Relaxed structures: LiSrTiH6

One point defect at a time was put into LiSrTiH6: Li vacancy; Ti vacancy; Sr vacancy. The perfect cell has 36 atoms. Its lattice was held, and the atoms relaxed.

A neutral Li vacancy in LiSrTiH6 (F-43m), 36-atom cell, spin-polarized, relaxed in PBEsol (VASP):
{"group": "P-43m", "cell": {"a": 7.568}, "sites": [["H", "6f", 0, 0, 0.2592], ["H", "6g", 0.2567, 0.5, 0.5], ["H", "12h", 0, 0.2435, 0.5], ["Li", "3c", 0, 0.5, 0.5], ["Sr", "4e", 0.2386, 0.2386, 0.2386], ["Ti", "1b", 0.5, 0.5, 0.5], ["Ti", "3d", 0, 0, 0.5]]}

A neutral Ti vacancy in LiSrTiH6 (F-43m), 36-atom cell, relaxed in PBEsol (VASP):
{"group": "P-43m", "cell": {"a": 7.568}, "sites": [["H", "6f", 0, 0, 0.2604], ["H", "6g", 0.2284, 0.5, 0.5], ["H", "12h", 0, 0.24, 0.5], ["Li", "1a", 0, 0, 0], ["Li", "3c", 0, 0.5, 0.5], ["Sr", "4e", 0.2899, 0.2899, 0.2899], ["Ti", "3d", 0, 0, 0.5]]}

A neutral Sr vacancy in LiSrTiH6 (F-43m), 36-atom cell, spin-polarized, relaxed in PBEsol (VASP):
{"group": "P-43m", "cell": {"a": 7.568}, "sites": [["H", "12i", 0.0549, 0.2536, 0.7464], ["H", "12i", 0.2229, 0.2229, 0.4929], ["Li", "4e", 0.2565, 0.2565, 0.2565], ["Sr", "3d", 0, 0, 0.5], ["Ti", "4e", 0.2904, 0.2904, 0.7096]]}
